Relaxed point defects in Zn2Ga2O5 (Cmcm)

Each is one defect in a periodic cell, named by the atoms that it adds and removes. Nearby atoms may have rearranged, and its site needn't be the most stable one. Unless it was free, the lattice is the bulk crystal's, which may come from another functional.

One interstitial Ga atom (Ga25O60Zn24, charge +3), loosely relaxed in r2SCAN:
109
Lattice="-9.4267 0 0 -4.7133 -9.695 0 0 0 13.7607" pbc="T T T"
Ga -7.853 -2.153 0.248
O -9.517 -1.266 0.44
O -6.187 -1.268 0.439
Ga -4.737 -2.539 0.481
Ga -1.542 -2.536 0.479
O -3.14 -1.542 0.645
O -9.237 -6.203 0.836
O -6.478 -6.2 0.837
O -3.144 -5.924 0.833
Zn -7.858 -4.763 0.984
Ga -10.937 -9.569 1.747
Ga -4.765 -9.566 1.748
Ga -7.856 -7.361 1.695
Zn -10.94 -5.391 1.743
Zn -4.775 -5.392 1.743
O -12.564 -8.64 1.765
O -9.21 -8.799 1.851
O -6.492 -8.795 1.851
O -7.86 -3.12 1.928
O -10.937 -3.452 2.11
O -4.781 -3.453 2.112
Ga -3.136 -0.372 2.077
O -7.852 -6.529 3.321
O -9.505 -0.901 3.29
O -6.198 -0.905 3.289
Zn -9.415 -2.898 3.373
Zn -6.312 -2.902 3.376
Zn -12.567 -7.388 3.51
O -11.009 -6.266 3.495
O -4.7 -6.266 3.494
Zn -3.148 -3.091 3.491
O -3.139 -1.124 3.693
Zn -9.451 -7.14 4.149
Zn -6.254 -7.145 4.147
O -7.864 -3.269 4.721
O -10.984 -3.338 4.795
O -4.741 -3.335 4.795
Ga -9.417 -0.074 4.923
Ga -6.286 -0.078 4.921
O -12.564 -8.794 4.95
O -9.447 -8.805 5.159
O -6.261 -8.807 5.161
Ga -3.142 -0.039 5.193
Zn -11.071 -5.193 5.301
Zn -4.663 -5.19 5.3
Zn -7.863 -4.963 5.675
O -9.411 -6.1 5.931
O -6.317 -6.103 5.929
O -3.153 -6.088 6.05
O -9.444 -1.364 6.294
O -6.272 -1.366 6.295
Ga -1.564 -2.45 6.449
Ga -7.859 -2.337 6.412
Ga -4.723 -2.45 6.451
O -3.143 -1.39 6.503
Ga -9.441 -7.295 7.324
Ga -6.274 -7.295 7.324
O -7.857 -8.355 7.376
Ga -12.572 -7.247 7.416
O -11.015 -8.312 7.509
O -4.7 -8.313 7.511
O -7.855 -3.836 7.472
O -10.991 -3.84 7.598
O -4.712 -3.841 7.599
Zn -9.421 -4.393 8.564
Zn -6.287 -4.391 8.561
Zn -3.137 -4.389 8.597
Ga -3.141 -0.076 8.634
O -7.856 -0.973 8.703
O -4.74 -1.02 8.733
O -1.542 -1.021 8.736
Ga -10.987 -9.675 8.794
Ga -4.723 -9.675 8.798
O -9.414 -6.318 8.902
O -6.288 -6.317 8.901
O -3.139 -6.317 9.032
O -7.853 -8.748 10.202
Zn -7.849 -6.779 10.152
O -9.401 -3.33 10.237
O -6.306 -3.328 10.236
Zn -11.033 -6.783 10.301
Zn -4.669 -6.782 10.305
O -3.139 -3.446 10.348
Zn -4.672 -2.286 10.32
Zn -1.605 -2.286 10.322
Zn -7.854 -2.2 10.268
O -11.014 -8.774 10.405
O -4.698 -8.773 10.408
O -9.436 -6.223 11.511
O -6.269 -6.223 11.512
O -3.139 -6.388 11.721
Ga -7.853 -9.654 11.802
Zn -9.42 -4.303 11.926
Zn -6.283 -4.302 11.926
O -4.669 -0.995 11.877
O -1.61 -0.994 11.88
O -7.854 -1.04 12.023
Ga -6.251 -0.043 11.99
Ga -0.029 -0.04 11.993
Zn -3.138 -4.463 12.118
Ga -9.465 -7.186 13.043
Ga -6.243 -7.183 13.046
O -10.943 -3.812 12.974
O -4.759 -3.813 12.973
O -7.851 -3.737 13.005
O -7.853 -8.218 13.061
O -10.959 -8.31 13.254
O -4.751 -8.307 13.256
Ga -12.567 -7.258 13.384

One interstitial Ga atom (Ga25O60Zn24, charge +1), loosely relaxed in r2SCAN:
109
Lattice="-9.4267 0 0 -4.7133 -9.695 0 0 0 13.7607" pbc="T T T"
Ga -7.884 -2.142 0.197
Ga -4.701 -2.139 0.194
Ga -1.578 -2.242 0.268
O -6.293 -1.165 0.494
O -9.465 -1.146 0.467
O -3.118 -1.15 0.471
O -9.398 -6.043 0.903
O -3.169 -6.038 0.903
O -6.284 -5.908 0.884
Zn -7.941 -4.772 0.933
Zn -4.626 -4.767 0.946
Zn -10.99 -4.958 1.421
Ga -7.869 -9.682 1.947
Ga -4.713 -9.679 1.945
O -12.558 -8.723 1.896
O -9.45 -8.726 1.897
O -6.292 -8.7 1.934
O -7.983 -3.063 1.869
O -4.609 -3.053 1.878
O -1.581 -3.107 1.991
Ga -6.292 -0.021 2.009
Zn -12.624 -6.988 2.8
Zn -9.377 -6.992 2.804
Ga -6.284 -5.364 2.888
O -11 -6.085 3.265
Zn -9.437 -2.872 3.374
Zn -6.288 -2.944 3.365
Zn -3.139 -2.865 3.375
O -9.412 -0.887 3.535
O -3.169 -0.884 3.539
O -7.71 -6.478 3.587
O -4.864 -6.487 3.59
O -6.294 -0.958 3.575
Zn -6.292 -7.832 3.735
O -10.998 -3.415 4.71
O -7.927 -3.428 4.712
O -4.643 -3.43 4.725
Zn -11.002 -5.371 5.09
Ga -10.994 -9.674 5.175
Ga -9.36 -0.054 5.188
Ga -3.208 -0.053 5.194
O -6.284 -8.881 5.313
O -9.429 -8.71 5.348
Zn -7.893 -5.323 5.3
Zn -4.678 -5.33 5.288
O -12.565 -8.714 5.357
O -6.284 -5.992 6.158
O -9.492 -5.892 6.217
O -3.089 -5.888 6.225
Ga -1.564 -2.543 6.345
O -6.279 -1.483 6.347
Ga -7.845 -2.539 6.358
Ga -4.71 -2.54 6.371
O -9.417 -1.495 6.377
O -3.14 -1.495 6.379
Ga -12.572 -7.432 7.205
Ga -9.433 -7.421 7.214
Ga -6.287 -7.268 7.432
O -10.999 -8.426 7.517
O -7.821 -8.353 7.548
O -4.756 -8.358 7.55
O -7.841 -3.773 7.665
O -4.723 -3.728 7.722
O -10.997 -3.641 7.806
Zn -9.398 -4.658 8.339
Zn -3.169 -4.668 8.33
Zn -6.292 -4.438 8.572
O -7.88 -0.97 8.833
O -4.698 -0.954 8.828
O -1.574 -0.909 8.796
Ga -6.293 -0.023 8.847
Ga -7.857 -9.651 8.886
Ga -4.715 -9.657 8.887
O -12.566 -6.508 8.936
O -9.426 -6.502 8.941
O -6.28 -6.344 9.07
Zn -1.575 -2.622 9.673
Zn -10.999 -6.827 10.247
O -9.406 -3.523 10.222
O -3.163 -3.527 10.227
Zn -4.668 -2.365 10.188
Zn -7.876 -6.789 10.335
Zn -4.686 -6.788 10.334
O -6.296 -3.37 10.311
Zn -7.913 -2.337 10.25
O -11.006 -8.807 10.447
O -7.862 -8.772 10.498
O -4.719 -8.774 10.498
O -3.137 -6.283 11.65
O -9.436 -6.288 11.65
O -6.291 -6.303 11.726
Zn -9.499 -4.351 11.958
Zn -6.278 -4.385 11.959
Zn -3.069 -4.346 11.962
O -7.868 -1.078 12.04
O -4.716 -1.081 12.042
Ga -6.289 -0.039 12.027
O -1.579 -1.096 12.085
Ga -3.115 -0.061 12.061
Ga -0.047 -0.057 12.065
O -7.871 -3.74 12.972
O -4.694 -3.743 12.981
O -10.994 -3.855 13.13
O -11.001 -8.258 13.213
Ga -12.569 -7.214 13.244
Ga -9.429 -7.218 13.245
O -7.863 -8.266 13.259
O -4.712 -8.261 13.258
Ga -6.289 -7.229 13.341

O in place of one Zn atom (Ga24O61Zn23, charge +2), loosely relaxed in r2SCAN:
108
Lattice="-9.4267 0 0 -4.7133 -9.695 0 0 0 13.7607" pbc="T T T"
Ga -7.874 -2.406 0.343
Ga -1.559 -2.405 0.34
O -9.429 -1.328 0.499
Ga -4.716 -2.48 0.55
O -6.266 -1.392 0.558
O -3.166 -1.392 0.563
O -9.432 -5.982 0.803
O -6.291 -5.986 0.812
O -3.141 -5.997 0.844
Zn -7.868 -5.274 1.646
Zn -4.719 -5.268 1.642
Zn -10.986 -5.262 1.653
Ga -10.988 -9.675 1.817
Ga -7.866 -9.679 1.824
O -12.571 -8.724 1.842
Ga -9.43 -0.009 1.847
O -9.426 -8.69 1.865
O -6.287 -8.723 1.85
O -10.943 -3.329 1.993
O -7.912 -3.337 1.99
O -4.713 -3.346 2.276
O -4.721 -6.356 3.321
Zn -6.461 -2.862 3.26
Zn -2.971 -2.858 3.266
Zn -12.549 -7.398 3.369
Zn -9.432 -7.363 3.424
Zn -6.314 -7.406 3.38
O -11.008 -6.253 3.431
O -7.85 -6.256 3.425
Zn -9.428 -2.914 3.37
O -9.424 -0.943 3.437
O -6.265 -0.938 3.411
O -3.151 -0.935 3.421
O -11.052 -3.36 4.697
O -7.812 -3.352 4.694
Ga -14.128 -9.68 5.021
Ga -10.983 -9.682 4.99
Ga -7.849 -9.679 5
O -12.553 -8.681 5.008
O -9.418 -8.694 5.003
O -6.278 -8.679 5.024
O -4.78 -4.206 5.001
Zn -7.858 -5.274 5.146
O -4.755 -5.405 5.175
Zn -11.027 -5.29 5.158
O -9.428 -5.949 6.038
O -6.315 -5.868 6.15
O -3.094 -5.832 6.24
O -9.42 -1.407 6.277
O -6.26 -1.389 6.264
O -3.149 -1.385 6.271
Ga -7.831 -2.467 6.357
Ga -1.583 -2.474 6.354
Ga -4.705 -2.004 7.101
Ga -6.256 -7.267 7.325
Ga -9.42 -7.192 7.346
O -10.981 -8.299 7.447
O -7.853 -8.292 7.432
O -4.7 -8.345 7.411
Ga -12.569 -7.26 7.354
O -7.836 -3.726 7.631
O -10.992 -3.696 7.663
O -4.707 -3.655 7.734
Zn -3.122 -4.453 8.522
Zn -9.413 -4.363 8.546
Zn -6.289 -4.43 8.546
O -4.708 -0.898 8.68
Ga -9.424 -0.017 8.742
Ga -11.043 -9.582 8.811
Ga -7.803 -9.575 8.799
O -7.826 -0.965 8.755
O -1.597 -0.958 8.754
O -3.146 -6.361 9
O -9.415 -6.292 8.98
O -6.259 -6.35 8.957
O -4.718 -8.763 10.321
Zn -4.708 -6.776 10.334
Zn -10.993 -6.719 10.344
Zn -7.854 -6.716 10.327
O -9.427 -3.39 10.293
O -6.282 -3.426 10.318
O -3.145 -3.439 10.309
Zn -7.848 -2.306 10.336
Zn -1.585 -2.31 10.325
O -10.978 -8.707 10.389
O -7.884 -8.701 10.378
Zn -4.706 -2.356 10.404
O -6.28 -6.33 11.641
O -9.429 -6.334 11.653
O -3.148 -6.336 11.674
Ga -7.866 -9.692 11.936
Ga -4.723 -9.691 11.921
O -7.859 -0.993 11.93
O -4.719 -0.995 11.872
O -1.585 -0.994 11.925
Ga -6.289 -0.002 11.948
Zn -9.43 -4.415 12.03
Zn -6.266 -4.414 12.081
Zn -3.168 -4.416 12.075
O -11.002 -3.73 12.903
O -7.858 -3.728 12.902
O -4.714 -3.798 13.093
O -11 -8.331 13.24
O -7.863 -8.324 13.227
O -4.724 -8.309 13.199
Ga -12.575 -7.248 13.31
Ga -9.433 -7.241 13.29
Ga -6.292 -7.239 13.281

O in place of one Zn atom (Ga24O61Zn23, charge -2), loosely relaxed in r2SCAN:
108
Lattice="-9.4267 0 0 -4.7133 -9.695 0 0 0 13.7607" pbc="T T T"
Ga -7.856 -2.323 0.338
Ga -1.564 -2.553 0.509
Ga -4.7 -2.494 0.482
O -9.484 -1.362 0.513
O -6.236 -1.338 0.472
O -3.113 -1.443 0.58
O -9.375 -5.881 0.669
O -6.147 -5.929 0.66
O -3.028 -5.958 0.795
Zn -7.747 -5.055 1.316
O -9.405 -8.738 1.506
Zn -4.612 -5.379 1.741
Ga -10.963 -9.658 1.81
Ga -3.177 -0.023 1.85
O -12.615 -8.81 1.86
O -6.311 -8.751 1.93
Zn -10.792 -5.469 1.895
Ga -0.052 -0.092 1.908
O -7.775 -3.189 1.999
O -10.968 -3.434 2.123
O -4.698 -3.417 2.093
O -7.51 -5.766 3.181
Zn -12.665 -7.53 3.429
O -4.837 -6.422 3.412
Zn -9.326 -3.166 3.436
Zn -3.075 -2.979 3.447
Zn -6.278 -2.909 3.408
O -9.477 -1.095 3.447
O -6.17 -0.877 3.42
Zn -6.49 -7.388 3.509
O -11.447 -6.15 3.513
O -3.257 -0.955 3.451
O -8.921 -5.394 3.604
O -4.698 -3.422 4.744
O -10.983 -3.406 4.831
O -7.759 -3.209 4.841
Ga -10.986 -9.667 5.03
O -12.629 -8.803 5.018
O -6.33 -8.779 4.98
Ga -0.055 -0.098 4.986
Zn -4.749 -5.378 5.092
Ga -3.214 -0.023 5.051
Zn -11.001 -5.4 5.171
O -9.444 -8.729 5.374
Zn -7.998 -5.101 5.413
O -6.396 -6.066 5.934
O -3.227 -5.912 6.173
O -3.152 -1.432 6.327
O -9.541 -5.842 6.367
Ga -4.726 -2.504 6.359
Ga -1.58 -2.504 6.44
O -9.466 -1.357 6.393
O -6.252 -1.356 6.352
Ga -7.847 -2.362 6.497
Ga -9.46 -7.429 7.238
Ga -6.315 -7.21 7.32
O -4.756 -8.302 7.448
Ga -12.616 -7.223 7.388
O -11.106 -8.356 7.5
O -7.815 -8.353 7.468
O -7.887 -3.767 7.645
O -4.76 -3.701 7.697
O -11.005 -3.64 7.831
Zn -9.458 -4.618 8.456
Zn -3.187 -4.424 8.54
Zn -6.318 -4.372 8.601
O -7.891 -1.045 8.741
Ga -0.027 -0.014 8.699
O -4.727 -0.967 8.792
O -1.577 -1.006 8.766
Ga -6.321 -0.031 8.779
Ga -3.138 -0.021 8.751
O -6.29 -6.298 8.94
O -9.444 -6.515 8.985
O -3.152 -6.331 9.024
O -7.816 -8.751 10.313
O -4.667 -8.761 10.287
Zn -7.897 -6.788 10.312
Zn -4.705 -6.771 10.298
O -9.407 -3.605 10.316
O -6.294 -3.379 10.329
O -3.161 -3.442 10.308
Zn -7.937 -2.382 10.318
Zn -1.518 -2.433 10.267
Zn -4.693 -2.303 10.346
O -11.082 -8.819 10.375
Zn -10.97 -6.834 10.36
O -6.278 -6.321 11.571
O -3.136 -6.326 11.646
O -9.418 -6.49 11.728
O -1.537 -1.008 11.792
O -7.87 -1.064 11.947
O -4.679 -0.969 11.881
Ga -9.416 -0.009 11.874
Ga -3.093 -0.019 11.877
Ga -6.284 -0.06 11.966
Zn -6.271 -4.414 12.055
Zn -3.122 -4.412 12.073
Zn -9.427 -4.577 12.154
O -10.966 -3.653 12.855
O -4.705 -3.663 12.88
O -7.845 -3.784 13.003
O -4.685 -8.314 13.14
O -7.752 -8.35 13.161
O -11.045 -8.349 13.199
Ga -6.237 -7.234 13.207
Ga -12.554 -7.209 13.288
Ga -9.396 -7.408 13.459

O in place of one Zn atom (Ga24O61Zn23, charge -4), loosely relaxed in r2SCAN:
108
Lattice="-9.4267 0 0 -4.7133 -9.695 0 0 0 13.7607" pbc="T T T"
Ga -4.649 -2.363 0.307
Ga -1.515 -2.476 0.426
Ga -7.806 -2.469 0.478
O -3.049 -1.384 0.529
O -9.381 -1.411 0.619
O -6.255 -1.405 0.556
O -9.407 -5.867 0.73
O -6.27 -5.861 0.726
O -3.068 -5.847 0.675
O -12.558 -8.662 1.456
O -9.39 -8.655 1.585
Ga -10.983 -9.563 1.71
Ga -7.778 -9.542 1.671
O -6.185 -8.579 1.711
Zn -4.651 -5.294 1.689
Zn -10.987 -5.393 1.805
Zn -7.831 -5.346 1.763
Ga -14.074 -9.618 1.852
O -10.94 -3.384 2.066
O -7.779 -3.378 2.128
O -4.624 -3.291 2.058
O -2.814 -0.752 3.229
O -4.703 -6.372 3.288
Zn -9.446 -2.855 3.289
Zn -6.142 -2.775 3.279
Zn -3.141 -2.715 3.328
O -6.519 -0.818 3.264
O -9.36 -0.868 3.442
Zn -6.217 -7.457 3.547
O -7.793 -6.331 3.462
O -10.974 -6.104 3.599
Zn -9.442 -7.12 4.099
Zn -12.665 -6.767 4.367
O -4.518 -1.776 4.758
O -8.986 -3.735 4.923
O -2.209 -3.252 4.938
O -9.452 -8.807 4.996
Ga -3.255 -0.263 4.992
Ga -6.268 -0.16 4.986
Ga -4.715 -9.669 5.094
O -12.542 -8.712 5.129
O -6.338 -8.745 5.083
O -6.441 -3.523 5.084
Zn -7.569 -5.244 5.161
Zn -10.74 -4.93 5.435
O -9.287 -6.187 5.991
O -12.346 -6.03 6.161
Ga -7.969 -2.687 6.151
Ga -5.127 -2.695 6.185
O -6.196 -5.971 6.314
O -9.437 -1.404 6.323
Ga -1.646 -2.374 6.469
O -6.557 -1.323 6.458
O -2.896 -1.047 6.703
Ga -12.542 -7.385 7.32
Ga -6.275 -7.441 7.302
O -4.684 -8.487 7.445
Ga -9.422 -7.247 7.435
O -10.943 -8.375 7.522
O -10.872 -3.848 7.543
O -7.896 -8.311 7.553
O -7.844 -3.753 7.636
O -4.673 -3.648 7.676
Zn -6.282 -4.778 8.065
Zn -3.034 -4.602 8.319
Ga -3.091 -0.22 8.542
Zn -9.354 -4.357 8.652
Ga -6.297 -0.126 8.699
O -4.728 -1.064 8.811
Ga -9.41 -0.151 8.769
O -1.507 -1.167 8.944
O -7.847 -1.092 8.928
O -6.238 -6.508 8.997
O -3.147 -6.441 8.965
O -9.443 -6.307 9.046
Zn -4.723 -2.778 9.687
O -7.841 -8.887 10.215
O -3.094 -3.647 10.224
O -10.957 -8.823 10.294
O -4.687 -8.781 10.286
Zn -7.807 -6.901 10.306
Zn -4.683 -6.804 10.322
O -6.306 -3.627 10.256
Zn -10.984 -6.848 10.377
O -9.395 -3.503 10.417
Zn -7.784 -2.433 10.445
Zn -1.597 -2.465 10.561
O -12.528 -6.461 11.706
O -9.355 -6.463 11.723
O -6.269 -6.394 11.664
Ga -3.128 -0.036 11.834
O -7.822 -0.994 11.938
O -1.528 -0.987 11.947
Ga -6.215 -0.057 11.874
Ga -9.388 -0.005 11.863
Zn -6.232 -4.463 12.046
Zn -3.139 -4.545 12.097
O -4.664 -1.003 12.121
Zn -9.371 -4.568 12.175
O -10.976 -3.639 12.802
O -7.81 -3.68 12.907
O -4.674 -3.783 12.968
O -10.945 -8.356 13.149
O -4.719 -8.325 13.123
O -7.774 -8.369 13.19
Ga -6.245 -7.251 13.335
Ga -12.539 -7.371 13.447
Ga -9.376 -7.346 13.425

O in place of one Zn atom (Ga24O61Zn23, charge +1, atomic moments summing to 0.9 μB), loosely relaxed in r2SCAN:
108
Lattice="-9.4267 0 0 -4.7133 -9.695 0 0 0 13.7607" pbc="T T T"
Ga -7.852 -2.427 0.375
Ga -1.538 -2.423 0.356
Ga -4.689 -2.498 0.533
O -9.408 -1.344 0.511
O -6.243 -1.407 0.553
O -3.141 -1.404 0.563
O -9.423 -6.022 0.825
O -6.293 -5.965 0.768
O -3.126 -5.973 0.798
Zn -7.858 -5.279 1.641
Zn -10.986 -5.277 1.65
Zn -4.712 -5.301 1.652
Ga -14.125 -9.691 1.838
O -12.54 -8.734 1.838
O -6.282 -8.727 1.835
Ga -6.259 -0.01 1.829
Ga -3.132 -0.008 1.835
O -9.409 -8.724 1.871
O -10.917 -3.341 2.009
O -7.875 -3.348 2.021
O -4.681 -3.361 2.246
O -4.694 -6.391 3.276
Zn -6.413 -2.912 3.309
Zn -2.977 -2.901 3.278
Zn -12.546 -7.4 3.408
Zn -9.426 -7.367 3.402
Zn -6.284 -7.386 3.373
O -10.997 -6.263 3.424
O -7.843 -6.263 3.424
Zn -9.424 -2.912 3.386
O -6.254 -0.974 3.42
O -3.128 -0.959 3.43
O -9.422 -0.933 3.43
O -7.864 -3.351 4.713
O -1.645 -3.379 4.706
Ga -7.843 -9.678 4.996
Ga -4.703 -9.672 5.018
O -12.542 -8.696 5.014
O -9.415 -8.703 4.985
O -6.279 -8.667 5.025
O -5.011 -3.929 4.974
Ga -6.263 -0.001 4.988
Zn -7.911 -5.284 5.139
O -5.019 -5.16 5.114
Zn -11.113 -5.332 5.171
O -9.465 -5.941 6.042
O -3.105 -5.794 6.336
O -6.401 -5.74 6.273
Ga -1.588 -2.475 6.344
O -9.434 -1.395 6.271
O -6.272 -1.391 6.266
O -3.154 -1.377 6.273
Ga -7.85 -2.463 6.369
Ga -4.713 -2.012 7.09
Ga -12.552 -7.252 7.344
Ga -9.424 -7.179 7.344
Ga -6.244 -7.239 7.316
O -10.965 -8.307 7.444
O -7.847 -8.271 7.42
O -4.703 -8.333 7.403
O -7.854 -3.653 7.702
O -10.986 -3.619 7.716
O -4.721 -3.607 7.838
Zn -3.121 -4.532 8.393
Zn -6.309 -4.453 8.539
Zn -9.426 -4.366 8.557
Ga -4.707 -9.681 8.743
O -4.703 -0.884 8.661
O -1.589 -0.929 8.749
Ga -11.032 -9.574 8.813
Ga -7.805 -9.562 8.777
O -7.826 -0.938 8.758
O -6.259 -6.365 8.975
O -3.138 -6.401 9.031
O -9.41 -6.289 8.983
O -4.716 -8.759 10.334
Zn -4.692 -6.773 10.342
Zn -7.845 -6.716 10.327
O -3.121 -3.488 10.284
O -9.421 -3.383 10.307
O -6.299 -3.445 10.33
Zn -7.84 -2.301 10.313
Zn -1.597 -2.328 10.255
O -10.957 -8.709 10.396
O -7.883 -8.7 10.363
Zn -10.996 -6.72 10.35
Zn -4.69 -2.423 10.352
O -6.273 -6.34 11.646
O -3.137 -6.352 11.684
O -9.421 -6.329 11.655
O -4.702 -1.025 11.835
O -7.844 -0.998 11.918
O -1.576 -1.011 11.901
Ga -9.428 -0.015 11.917
Ga -6.265 -0.024 11.942
Ga -3.144 -0.017 11.907
Zn -9.423 -4.405 12.026
Zn -6.266 -4.423 12.096
Zn -3.143 -4.425 12.057
O -10.99 -3.752 12.928
O -7.857 -3.748 12.935
O -4.697 -3.781 13.046
O -10.982 -8.348 13.233
O -7.858 -8.343 13.204
O -4.713 -8.33 13.206
Ga -12.56 -7.263 13.314
Ga -6.286 -7.257 13.28
Ga -9.423 -7.249 13.281

O in place of one Zn atom (Ga24O61Zn23, charge -1, atomic moments summing to 0.9 μB), relaxed in r2SCAN:
108
Lattice="-9.4267 0 0 -4.7133 -9.695 0 0 0 13.7607" pbc="T T T"
Ga -7.865 -2.345 0.405
Ga -1.575 -2.515 0.483
Ga -4.701 -2.443 0.477
O -9.471 -1.357 0.549
O -6.272 -1.343 0.527
O -9.465 -5.859 0.616
O -3.111 -1.396 0.586
O -6.193 -5.921 0.659
O -3.107 -5.952 0.787
Zn -7.822 -5.061 1.206
O -9.41 -8.712 1.474
Zn -4.681 -5.319 1.714
Ga -7.875 -9.651 1.849
Ga -10.97 -9.615 1.818
Zn -10.922 -5.41 1.802
O -12.611 -8.749 1.865
Ga -0.044 -0.033 1.896
O -6.292 -8.695 1.965
O -10.986 -3.408 2.112
O -4.715 -3.369 2.099
O -7.818 -3.274 2.056
O -7.756 -6.21 2.973
Zn -12.592 -7.436 3.436
O -4.76 -6.314 3.436
Zn -9.387 -3.043 3.438
Zn -6.293 -2.857 3.428
Zn -3.118 -2.915 3.43
O -9.46 -1.034 3.445
O -3.25 -0.902 3.447
O -6.187 -0.843 3.429
O -11.102 -6.316 3.467
Zn -6.322 -7.403 3.644
O -8.646 -5.579 3.758
O -10.991 -3.418 4.789
O -4.729 -3.36 4.752
O -7.822 -3.235 4.841
Ga -10.977 -9.624 5.04
O -12.616 -8.757 5.018
Ga -9.45 -0.076 5.01
O -6.31 -8.791 5.052
Zn -10.984 -5.412 5.137
Ga -3.211 -0.013 5.069
Zn -4.723 -5.284 5.158
O -9.428 -8.707 5.394
Zn -7.934 -5.031 5.685
O -6.366 -6.14 5.86
O -3.188 -5.955 6.111
O -3.141 -1.437 6.323
O -6.269 -1.343 6.347
O -9.551 -5.846 6.371
Ga -4.729 -2.469 6.394
Ga -1.584 -2.527 6.412
O -9.474 -1.37 6.377
Ga -7.857 -2.337 6.515
Ga -9.456 -7.443 7.224
Ga -6.294 -7.252 7.301
O -4.73 -8.327 7.438
Ga -12.599 -7.234 7.369
O -11.1 -8.377 7.482
O -7.807 -8.373 7.471
O -7.859 -3.836 7.565
O -4.761 -3.769 7.636
O -11.002 -3.658 7.804
Zn -9.46 -4.621 8.467
Zn -3.181 -4.418 8.547
Zn -6.303 -4.377 8.623
O -7.894 -1.085 8.705
Ga -0.023 -0.03 8.702
O -4.725 -1.012 8.769
O -1.574 -1.022 8.781
Ga -6.322 -0.065 8.75
Ga -3.139 -0.041 8.758
O -6.284 -6.312 8.909
O -9.435 -6.524 8.97
O -3.148 -6.332 8.998
O -11.074 -8.829 10.334
O -7.833 -8.771 10.318
O -4.673 -8.766 10.281
Zn -10.963 -6.84 10.34
Zn -7.902 -6.8 10.305
Zn -4.705 -6.777 10.268
O -9.405 -3.614 10.313
O -6.298 -3.381 10.331
O -3.167 -3.438 10.307
Zn -1.517 -2.433 10.29
Zn -7.942 -2.381 10.352
Zn -4.698 -2.297 10.383
O -6.278 -6.307 11.557
O -3.14 -6.33 11.632
O -9.421 -6.511 11.726
O -1.543 -1.016 11.827
O -7.879 -1.053 11.922
O -4.694 -0.968 11.914
Ga -9.427 -0.003 11.872
Ga -6.301 -0.044 11.934
Ga -3.098 -0.02 11.892
Zn -6.279 -4.403 12.074
Zn -3.142 -4.42 12.071
Zn -9.444 -4.6 12.168
O -10.985 -3.662 12.864
O -4.711 -3.659 12.909
O -7.86 -3.781 13.038
O -4.706 -8.315 13.148
O -11.076 -8.355 13.189
O -7.75 -8.345 13.17
Ga -6.247 -7.219 13.191
Ga -12.575 -7.213 13.274
Ga -9.415 -7.432 13.471

O in place of one Zn atom (Ga24O61Zn23, charge -3, atomic moments summing to 0.9 μB), loosely relaxed in r2SCAN:
108
Lattice="-9.4267 0 0 -4.7133 -9.695 0 0 0 13.7607" pbc="T T T"
Ga -4.649 -2.374 0.284
Ga -1.512 -2.484 0.407
Ga -7.793 -2.478 0.493
O -3.042 -1.387 0.478
O -9.377 -1.424 0.611
O -6.245 -1.404 0.574
O -9.392 -5.863 0.742
O -6.284 -5.868 0.732
O -3.059 -5.858 0.684
O -12.536 -8.675 1.473
Ga -7.778 -9.54 1.613
O -9.386 -8.64 1.586
Ga -10.963 -9.577 1.743
O -6.18 -8.585 1.703
Zn -4.657 -5.304 1.664
Ga -14.066 -9.62 1.825
Zn -10.972 -5.428 1.813
Zn -7.826 -5.341 1.791
O -4.612 -3.31 2.01
O -10.933 -3.399 2.05
O -7.763 -3.369 2.154
O -2.869 -0.789 3.161
O -4.733 -6.344 3.292
Zn -9.437 -2.847 3.266
Zn -6.069 -2.772 3.295
Zn -3.059 -2.778 3.251
O -6.446 -0.813 3.324
O -9.328 -0.868 3.425
Zn -6.228 -7.463 3.531
O -7.795 -6.312 3.503
O -10.957 -6.087 3.634
Zn -9.427 -7.148 4.116
Zn -3.26 -6.678 4.364
O -4.35 -2.133 4.666
O -9 -3.762 4.93
O -1.913 -3.124 4.894
Ga -3.29 -0.345 4.919
O -9.469 -8.876 4.978
O -6.407 -8.801 5.019
Ga -6.389 -0.04 5.01
Ga -4.775 -9.662 5.059
O -12.627 -8.648 5.138
O -6.535 -3.512 5.091
Zn -7.538 -5.262 5.226
Zn -10.709 -4.921 5.508
O -9.272 -6.205 6
O -12.332 -5.981 6.165
Ga -5.129 -2.709 6.19
Ga -7.967 -2.648 6.178
O -6.157 -5.962 6.335
O -9.414 -1.369 6.329
O -6.501 -1.314 6.392
Ga -1.633 -2.285 6.597
O -3.039 -1.105 6.665
Ga -12.574 -7.355 7.312
Ga -6.292 -7.382 7.379
O -4.715 -8.45 7.453
O -10.975 -8.372 7.499
O -7.894 -8.312 7.547
Ga -9.433 -7.263 7.452
O -10.891 -3.862 7.516
O -7.879 -3.758 7.625
O -4.701 -3.635 7.698
Zn -6.311 -4.689 8.239
Zn -3.067 -4.587 8.332
Ga -3.126 -0.206 8.546
Zn -9.38 -4.371 8.657
Ga -6.312 -0.086 8.736
O -1.518 -1.182 8.814
O -4.757 -1.046 8.83
Ga -9.417 -0.134 8.752
O -7.851 -1.084 8.895
O -6.279 -6.473 9.047
O -3.177 -6.431 8.964
O -9.472 -6.312 9.05
Zn -4.718 -2.733 9.751
O -7.829 -8.898 10.217
O -6.315 -3.639 10.224
O -3.089 -3.632 10.211
O -10.967 -8.803 10.315
O -4.71 -8.795 10.279
Zn -7.818 -6.907 10.348
Zn -4.685 -6.819 10.343
Zn -10.989 -6.836 10.392
O -9.394 -3.499 10.403
Zn -7.787 -2.425 10.443
Zn -1.588 -2.464 10.531
O -12.523 -6.464 11.708
O -9.335 -6.461 11.735
O -6.25 -6.407 11.686
Ga -3.123 -0.056 11.839
O -7.816 -0.999 11.917
O -1.519 -1.002 11.904
Ga -6.213 -0.056 11.886
Ga -9.381 -0.013 11.86
Zn -6.246 -4.479 12.046
Zn -3.136 -4.549 12.091
O -4.669 -1.019 12.087
Zn -9.366 -4.562 12.177
O -10.973 -3.651 12.791
O -4.68 -3.77 12.915
O -7.806 -3.666 12.901
O -10.933 -8.356 13.149
O -4.703 -8.342 13.132
O -7.768 -8.389 13.198
Ga -9.365 -7.347 13.445
Ga -6.235 -7.266 13.354
Ga -12.523 -7.378 13.453
